Relaxed point defects in MgGeN2 (Pna21)

Each is one defect in a periodic cell, named by the atoms that it adds and removes. Nearby atoms may have rearranged, and its site needn't be the most stable one. Unless it was free, the lattice is the bulk crystal's, which may come from another functional.

Mn in place of one Mg atom (Ge16Mg15MnN32, charge +3, atomic moments summing to 2 μB), relaxed in r2SCAN:
64
Lattice="-5.4973 -6.6063 5.1707 5.4973 -6.6063 5.1707 -5.4973 6.6063 5.1707" pbc="T T T"
N 0.532 -2.359 2.087
Ge -0.411 -0.814 2.576
N -3.1 -2.593 4.415
N -0.377 -0.647 4.451
N 2.208 -5.654 4.63
N -0.566 -4.315 4.624
N -3.255 0.981 4.645
N -3.296 -5.684 4.659
Mg -5.033 -2.511 5.115
Mg 0.448 -2.482 5.103
Mg -2.307 -0.805 5.148
Ge -5.106 -5.779 5.168
Ge 0.458 -5.758 5.209
Ge -2.361 -4.154 5.169
Ge 3.167 -4.118 5.174
Ge -5.072 0.838 5.16
Ge -2.394 2.542 5.211
Mg -5.046 4.137 5.162
N -5.175 -5.875 7.04
N -2.413 -4.01 7.049
N 3.092 -4.014 7.046
N -5.15 0.691 7.036
N 0.352 -5.877 7.05
N -2.415 2.607 7.055
N -2.213 -7.547 7.206
N 3.292 -7.543 7.194
N -4.963 -2.387 7.173
N 0.538 -2.354 7.189
N -7.691 -0.936 7.262
N -2.223 -0.948 7.264
Ge 2.424 -9.084 7.728
Ge -0.451 -7.378 7.728
Mg -3.225 -5.791 7.689
Mg 2.306 -5.784 7.725
Mg -5.962 -4.108 7.681
Mg -0.463 -4.094 7.712
Ge -3.193 -2.468 7.692
Ge -5.892 -0.875 7.694
Mg -3.206 0.827 7.722
Mg -5.941 2.466 7.716
Ge -3.17 -9.063 7.783
Ge -0.408 -0.846 7.762
N -3.089 -9.18 9.642
N -0.291 -7.339 9.582
N -8.61 -2.567 9.616
N -0.359 -0.726 9.625
N -3.297 -2.63 9.681
N -5.702 -0.905 9.675
N -0.541 -10.846 9.776
N -3.272 -5.687 9.787
N -0.563 -4.226 9.806
N -5.924 -4.038 9.908
Mg -2.254 -7.44 10.315
Mn -5.009 -2.498 10.315
Mg -7.808 -0.831 10.304
Mg -2.294 -0.779 10.292
Ge -5.024 -5.805 10.377
Ge -2.335 -4.205 10.382
N -4.917 -2.329 12.139
N -5.161 -5.891 12.216
N -2.403 -4.05 12.222
Ge -3.177 -9.083 12.917
Mg -3.217 -5.805 12.929
Mg -5.98 -4.145 12.874

Mn in place of one Mg atom (Ge16Mg15MnN32, charge +1, atomic moments summing to 3.8 μB), relaxed in r2SCAN:
64
Lattice="-5.4973 -6.6063 5.1707 5.4973 -6.6063 5.1707 -5.4973 6.6063 5.1707" pbc="T T T"
N 0.542 -2.362 2.059
Ge -0.418 -0.833 2.577
N -3.114 -2.593 4.423
N -0.359 -0.709 4.449
N -3.292 -5.681 4.64
N 2.213 -5.65 4.64
N -0.555 -4.252 4.618
N -3.271 0.96 4.634
Mg -5.042 -2.495 5.129
Mg 0.463 -2.487 5.121
Mg -2.299 -0.818 5.126
Mg -5.022 4.125 5.14
Ge -5.098 -5.783 5.169
Ge 0.434 -5.735 5.192
Ge -2.354 -4.14 5.154
Ge 3.174 -4.125 5.176
Ge -5.08 0.845 5.163
Ge -2.345 2.489 5.201
N -5.172 -5.89 7.04
N 0.34 -5.873 7.049
N -2.413 -4.018 7.025
N 3.104 -4.015 7.049
N -5.15 0.72 7.036
N 0.503 -8.954 7.14
N -2.413 2.595 7.055
N 3.28 -7.551 7.204
N -2.214 -7.539 7.216
N -4.96 -2.368 7.207
N 0.554 -2.363 7.215
N -2.208 -0.942 7.225
N -7.685 -0.931 7.253
Ge 2.336 -9.08 7.724
Ge -0.431 -7.409 7.749
Mg -3.222 -5.793 7.702
Mg 2.292 -5.785 7.714
Mg -5.948 -4.119 7.718
Mg -0.467 -4.104 7.715
Ge -3.164 -2.473 7.719
Ge -5.882 -0.834 7.736
Mg -3.206 0.822 7.723
Mg -5.966 2.491 7.702
Ge -3.16 -9.067 7.771
Ge -0.407 -0.843 7.761
N -3.078 -9.183 9.638
N -0.313 -7.32 9.613
N -8.564 -2.58 9.631
N -3.177 -2.617 9.604
N -0.355 -0.728 9.629
N -5.743 -0.744 9.651
N -0.534 -10.851 9.793
N -3.279 -5.691 9.797
N -0.552 -4.227 9.804
N -5.974 -4.216 9.876
Mg -2.261 -7.425 10.316
Ge -2.352 -4.158 10.336
Mn -5.083 -2.494 10.285
Mg -7.77 -0.815 10.307
Mg -2.31 -0.816 10.288
Ge -5.056 -5.816 10.359
N -5.155 -5.903 12.218
N -2.426 -4.025 12.197
Ge -3.149 -9.079 12.931
Mg -3.214 -5.795 12.9
Mg -5.967 -4.133 12.88

Mn in place of one Mg atom (Ge16Mg15MnN32, charge -1, atomic moments summing to 3.9 μB), loosely relaxed in r2SCAN:
64
Lattice="-5.4973 -6.6063 5.1707 5.4973 -6.6063 5.1707 -5.4973 6.6063 5.1707" pbc="T T T"
N 0.541 -2.364 2.043
Ge -0.41 -0.832 2.581
N -3.085 -2.587 4.46
N -0.341 -0.726 4.45
N -3.285 -5.676 4.632
N 2.219 -5.664 4.629
N -0.539 -4.234 4.623
N -3.294 0.935 4.626
Mg -5.031 -2.485 5.12
Mg 0.466 -2.49 5.127
Mg -2.285 -0.815 5.128
Mg -5.035 4.125 5.13
Ge -5.086 -5.777 5.168
Ge 0.419 -5.76 5.166
Ge -2.336 -4.14 5.17
Ge 3.17 -4.134 5.169
Ge -5.089 0.84 5.173
Ge -2.352 2.472 5.167
N -5.162 -5.887 7.039
N 0.343 -5.884 7.038
N -2.407 -4.027 7.039
N 3.091 -4.017 7.04
N -5.155 0.725 7.041
N -2.41 2.587 7.037
N -2.208 -7.541 7.216
N 3.287 -7.542 7.214
N -4.953 -2.362 7.198
N 0.536 -2.365 7.21
N -2.207 -0.928 7.21
N 0.531 -8.969 7.269
Mg -3.214 -5.794 7.708
Mg 2.288 -5.787 7.713
Mg -5.956 -4.108 7.718
Mg -0.465 -4.117 7.718
Ge -3.156 -2.468 7.741
Ge -5.901 -0.833 7.745
Mg -3.211 0.819 7.716
Mg -5.962 2.492 7.713
Ge -3.158 -9.074 7.754
Ge 2.344 -9.075 7.764
Ge -0.416 -7.422 7.767
Ge -0.411 -0.831 7.754
N -3.081 -9.19 9.625
N -0.342 -7.315 9.635
N -8.593 -2.584 9.621
N -3.079 -2.589 9.615
N -5.823 -0.707 9.616
N -0.346 -0.717 9.624
N -0.53 -10.846 9.8
N -3.286 -5.673 9.794
N -6.058 -4.271 9.792
N -0.537 -4.232 9.804
Mg -2.283 -7.419 10.306
Ge -5.083 -5.787 10.339
Ge -2.341 -4.141 10.339
Mn -5.056 -2.515 10.344
Mg -7.764 -0.828 10.3
Mg -2.297 -0.815 10.301
N -5.152 -5.889 12.209
N -2.41 -4.018 12.209
N -2.209 -7.54 12.392
Ge -3.164 -9.074 12.921
Mg -3.21 -5.79 12.891
Mg -5.964 -4.125 12.885

Mn in place of one Mg atom (Ge16Mg15MnN32, atomic moments summing to 4.6 μB), relaxed in r2SCAN:
64
Lattice="-5.4973 -6.6063 5.1707 5.4973 -6.6063 5.1707 -5.4973 6.6063 5.1707" pbc="T T T"
N 0.545 -2.36 2.049
Ge -0.408 -0.829 2.583
N -3.08 -2.588 4.457
N -0.338 -0.721 4.452
N -3.289 -5.67 4.636
N 2.209 -5.662 4.633
N -0.543 -4.24 4.63
N -3.294 0.937 4.629
Mg -5.032 -2.488 5.116
Mg 0.466 -2.489 5.13
Mg -2.284 -0.814 5.129
Mg -5.034 4.121 5.131
Ge -5.089 -5.774 5.169
Ge 0.415 -5.764 5.169
Ge -2.339 -4.139 5.17
Ge 3.163 -4.133 5.169
Ge -5.088 0.836 5.171
Ge -2.35 2.472 5.168
N -5.163 -5.886 7.038
N 0.337 -5.888 7.037
N -2.408 -4.021 7.038
N 3.09 -4.018 7.038
N -5.159 0.721 7.038
N -2.413 2.587 7.036
N -2.207 -7.544 7.22
N 3.292 -7.548 7.218
N -4.95 -2.357 7.197
N 0.544 -2.362 7.218
N -2.205 -0.937 7.218
N 0.543 -8.967 7.259
Mg -3.215 -5.79 7.711
Mg 2.287 -5.791 7.713
Mg -5.956 -4.107 7.716
Mg -0.464 -4.116 7.717
Ge -3.158 -2.469 7.741
Ge -5.904 -0.833 7.741
Mg -3.213 0.816 7.715
Mg -5.96 2.491 7.712
Ge -3.155 -9.077 7.755
Ge 2.351 -9.079 7.762
Ge -0.414 -7.428 7.763
Ge -0.409 -0.833 7.758
N -3.084 -9.193 9.623
N -0.34 -7.316 9.629
N -8.588 -2.586 9.621
N -3.078 -2.588 9.612
N -5.832 -0.699 9.611
N -0.341 -0.716 9.626
N -0.54 -10.85 9.799
N -3.29 -5.668 9.8
N -6.052 -4.266 9.8
N -0.542 -4.24 9.805
Mg -2.285 -7.421 10.3
Ge -5.083 -5.784 10.341
Ge -2.342 -4.138 10.339
Mn -5.046 -2.491 10.329
Mg -7.775 -0.824 10.301
Mg -2.292 -0.813 10.301
N -5.158 -5.894 12.21
N -2.41 -4.02 12.208
N -2.207 -7.545 12.389
Ge -3.156 -9.077 12.923
Mg -3.212 -5.791 12.889
Mg -5.964 -4.124 12.879

Mn in place of one Mg atom (Ge16Mg15MnN32, charge +2, atomic moments summing to 2.9 μB), loosely relaxed in r2SCAN:
64
Lattice="-5.4973 -6.6063 5.1707 5.4973 -6.6063 5.1707 -5.4973 6.6063 5.1707" pbc="T T T"
N 0.547 -2.362 2.067
Ge -0.409 -0.831 2.582
N -3.126 -2.589 4.412
N -0.366 -0.694 4.455
N 2.205 -5.646 4.633
N -0.564 -4.26 4.629
N -3.258 0.968 4.64
N -3.296 -5.677 4.65
Mg -5.045 -2.5 5.14
Mg 0.462 -2.483 5.119
Mg -2.302 -0.819 5.141
Mg -5.028 4.124 5.15
Ge -5.104 -5.783 5.17
Ge 0.436 -5.73 5.2
Ge -2.363 -4.137 5.16
Ge 3.175 -4.121 5.168
Ge -5.074 0.843 5.16
Ge -2.353 2.51 5.201
N 0.556 -8.929 6.998
N -5.173 -5.888 7.041
N -2.424 -4.012 7.041
N 3.1 -4.014 7.041
N -5.149 0.71 7.035
N 0.348 -5.855 7.052
N -2.402 2.601 7.051
N -2.206 -7.541 7.205
N 3.292 -7.545 7.2
N -4.979 -2.374 7.221
N 0.548 -2.36 7.213
N -2.222 -0.956 7.262
N -7.691 -0.933 7.251
Ge 2.383 -9.079 7.717
Ge -0.428 -7.387 7.714
Mg -3.223 -5.797 7.7
Mg 2.301 -5.781 7.718
Mg -5.96 -4.125 7.704
Mg -0.472 -4.094 7.719
Ge -3.194 -2.477 7.719
Ge -5.899 -0.838 7.732
Mg -3.204 0.828 7.721
Mg -5.951 2.484 7.715
Ge -3.155 -9.065 7.772
Ge -0.409 -0.848 7.771
N -3.08 -9.183 9.636
N -0.288 -7.332 9.579
N -8.575 -2.576 9.624
N -0.363 -0.732 9.636
N -3.252 -2.636 9.667
N -5.728 -0.783 9.675
N -0.53 -10.845 9.778
N -3.271 -5.709 9.795
N -0.571 -4.229 9.811
N -5.932 -4.165 9.886
Mg -2.245 -7.439 10.308
Mn -5.057 -2.491 10.264
Mg -7.791 -0.814 10.302
Mg -2.314 -0.795 10.295
Ge -5.042 -5.818 10.363
Ge -2.358 -4.198 10.372
N -5.163 -5.907 12.215
N -2.414 -4.044 12.22
Ge -3.158 -9.081 12.925
Mg -3.221 -5.805 12.915
Mg -5.958 -4.136 12.861
